Relaxed surfaces of CdAl4As4Se (R3m)

Miller indices refer to the conventional cell with roughly a = 4.1 Å, c = 50.7 Å. A slab's termination, or an adsorbate's site, needn't be the most stable one. Unless it was free, the lattice is the bulk crystal's, which may come from another functional.

A (11-20) slab with OH added as an adsorbate (16 Al, 16 As, 4 Cd, 1 H, 1 O and 4 Se atoms), relaxed in RPBE with the first 20 atoms held:
42
Lattice="7.144 0 0 2.3813 17.0743 0 0 0 20.5668" pbc="T T F"
Se 4.91 15.857 5.669
As 7.329 2.808 5.781
As 4.941 6.079 5.805
As 2.566 9.385 5.804
As 7.344 12.693 5.799
Cd 0.295 0.23 6.241
Al 5.172 3.721 6.486
Al 2.79 7.034 6.501
Al 7.554 10.34 6.495
Al 5.178 13.632 6.459
Cd 3.572 0.002 8.002
As 3.572 2.636 8.002
Al 1.191 3.43 8.002
As 1.191 5.942 8.002
Al 5.953 6.749 8.002
As 5.953 9.258 8.002
Al 3.572 10.066 8.002
As 3.572 12.577 8.002
Al 8.335 13.374 8.002
Se 8.335 15.813 8.002
As 7.121 2.529 10.047
As 4.741 5.905 10.037
As 2.342 9.232 10.037
Al 2.343 6.715 10.136
As 7.184 12.623 10.095
Al 4.751 13.377 10.13
Al 4.732 3.375 10.156
Al 7.089 10.1 10.151
Se 4.825 15.843 10.172
Cd 9.477 16.901 10.308
Al 1.529 3.669 11.566
Al 6.315 6.995 11.558
Al 3.962 10.237 11.592
Cd 3.893 0.235 11.984
As 3.534 12.58 12.122
Al 8.251 13.491 12.223
As 1.307 6.022 12.295
As 6.113 9.326 12.327
As 3.69 2.824 12.353
Se 8.467 15.896 12.587
O 7.392 12.725 13.525
H 7.36 13.136 14.399

A (11-20) slab with OH added as an adsorbate (16 Al, 16 As, 4 Cd, 1 H, 1 O and 4 Se atoms, net moment 1 μB), relaxed in RPBE with the first 20 atoms held:
42
Lattice="7.144 0 0 2.3813 17.0743 0 0 0 20.5668" pbc="T T F"
Se 4.91 15.857 5.669
As 7.329 2.808 5.781
As 4.941 6.079 5.805
As 2.566 9.385 5.804
As 7.344 12.693 5.799
Cd 0.295 0.23 6.241
Al 5.172 3.721 6.486
Al 2.79 7.034 6.501
Al 7.554 10.34 6.495
Al 5.178 13.632 6.459
Cd 3.572 0.002 8.002
As 3.572 2.636 8.002
Al 1.191 3.43 8.002
As 1.191 5.942 8.002
Al 5.953 6.749 8.002
As 5.953 9.258 8.002
Al 3.572 10.066 8.002
As 3.572 12.577 8.002
Al 8.335 13.374 8.002
Se 8.335 15.813 8.002
As 4.743 5.9 10.037
As 2.345 9.226 10.038
As 7.121 2.529 10.052
Al 2.347 6.699 10.133
As 7.184 12.614 10.099
Al 4.792 13.404 10.08
Al 4.733 3.368 10.158
Al 7.091 10.091 10.151
Se 4.823 15.85 10.189
Cd 9.471 16.908 10.304
Al 1.533 3.657 11.573
Al 6.325 6.97 11.56
Al 3.99 10.145 11.599
Cd 3.906 0.254 11.997
As 3.45 12.516 11.978
Al 8.204 13.508 12.233
As 1.316 6.013 12.295
As 6.143 9.305 12.343
As 3.698 2.832 12.367
Se 8.475 15.892 12.6
O 7.363 12.736 13.542
H 7.36 13.14 14.419

A (11-20) slab with OH added as an adsorbate (16 Al, 16 As, 4 Cd, 1 H, 1 O and 4 Se atoms, net moment 1 μB), relaxed in RPBE with the first 20 atoms held:
42
Lattice="7.144 0 0 2.3813 17.0743 0 0 0 20.5668" pbc="T T F"
Se 4.91 15.857 5.669
As 7.329 2.808 5.781
As 4.941 6.079 5.805
As 2.566 9.385 5.804
As 7.344 12.693 5.799
Cd 0.295 0.23 6.241
Al 5.172 3.721 6.486
Al 2.79 7.034 6.501
Al 7.554 10.34 6.495
Al 5.178 13.632 6.459
Cd 3.572 0.002 8.002
As 3.572 2.636 8.002
Al 1.191 3.43 8.002
As 1.191 5.942 8.002
Al 5.953 6.749 8.002
As 5.953 9.258 8.002
Al 3.572 10.066 8.002
As 3.572 12.577 8.002
Al 8.335 13.374 8.002
Se 8.335 15.813 8.002
As 7.124 2.476 10.049
As 4.736 5.884 10.025
As 7.176 12.636 10.005
Al 4.784 13.383 10.119
Se 4.806 15.846 10.141
Al 4.747 3.345 10.157
Al 2.354 6.758 10.16
As 2.388 9.309 10.174
Cd 9.444 16.832 10.375
Al 7.561 10.534 11.288
Al 6.37 6.898 11.527
Al 1.565 3.593 11.554
Al 4.129 10.333 11.586
Al 8.675 13.311 11.912
Cd 3.934 0.117 11.982
As 3.718 2.722 12.345
As 1.347 5.949 12.288
As 3.923 12.677 12.289
As 6.008 9.098 12.533
Se 8.45 15.645 12.647
O 7.941 11.758 12.72
H 8.188 11.43 13.602

A (11-20) slab with H2O added as an adsorbate (16 Al, 16 As, 4 Cd, 2 H, 1 O and 4 Se atoms), relaxed in RPBE with the first 20 atoms held:
43
Lattice="7.144 0 0 2.3813 17.0743 0 0 0 20.5668" pbc="T T F"
Se 4.91 15.857 5.669
As 7.329 2.808 5.781
As 4.941 6.079 5.805
As 2.566 9.385 5.804
As 7.344 12.693 5.799
Cd 0.295 0.23 6.241
Al 5.172 3.721 6.486
Al 2.79 7.034 6.501
Al 7.554 10.34 6.495
Al 5.178 13.632 6.459
Cd 3.572 0.002 8.002
As 3.572 2.636 8.002
Al 1.191 3.43 8.002
As 1.191 5.942 8.002
Al 5.953 6.749 8.002
As 5.953 9.258 8.002
Al 3.572 10.066 8.002
As 3.572 12.577 8.002
Al 8.335 13.374 8.002
Se 8.335 15.813 8.002
As 7.144 12.62 10.05
As 7.114 2.527 10.067
As 4.753 5.923 10.059
Al 2.354 6.729 10.132
As 2.371 9.252 10.061
Al 7.122 10.104 10.095
Al 4.729 3.379 10.164
Al 4.714 13.363 10.151
Se 4.772 15.828 10.161
Cd 9.431 16.9 10.343
Al 1.531 3.658 11.584
Al 6.349 7.002 11.575
Al 3.949 10.33 11.597
Cd 3.835 0.225 11.945
Al 8.489 13.424 11.983
As 1.33 6.026 12.301
As 6.113 9.372 12.278
As 3.703 12.649 12.331
As 3.696 2.809 12.368
Se 8.37 15.764 12.606
H 7.228 11.541 13.214
O 7.398 12.503 13.412
H 6.494 12.88 13.496

A (11-20) slab (16 Al, 16 As, 4 Cd and 4 Se atoms), relaxed in RPBE with the first 20 atoms held:
40
Lattice="7.144 0 0 2.3813 17.0743 0 0 0 20.5668" pbc="T T F"
Se 4.91 15.857 5.669
As 7.329 2.808 5.781
As 4.941 6.079 5.805
As 2.566 9.385 5.804
As 7.344 12.693 5.799
Cd 0.295 0.23 6.241
Al 5.172 3.721 6.486
Al 2.79 7.034 6.501
Al 7.554 10.34 6.495
Al 5.178 13.632 6.459
Cd 3.572 0.002 8.002
As 3.572 2.636 8.002
Al 1.191 3.43 8.002
As 1.191 5.942 8.002
Al 5.953 6.749 8.002
As 5.953 9.258 8.002
Al 3.572 10.066 8.002
As 3.572 12.577 8.002
Al 8.335 13.374 8.002
Se 8.335 15.813 8.002
As 4.742 5.912 10.047
As 7.115 2.556 10.069
Al 2.349 6.726 10.133
As 2.364 9.247 10.052
Al 7.113 10.06 10.136
As 7.134 12.591 10.07
Al 4.721 3.382 10.161
Al 4.721 13.37 10.153
Se 4.788 15.833 10.155
Cd 9.471 16.956 10.293
Al 1.535 3.677 11.594
Al 6.318 7.002 11.57
Al 3.949 10.307 11.588
Al 8.712 13.584 11.669
Cd 3.852 0.233 11.933
As 1.315 6.038 12.298
As 6.097 9.349 12.305
As 3.736 12.652 12.334
As 3.698 2.809 12.37
Se 8.421 15.781 12.556
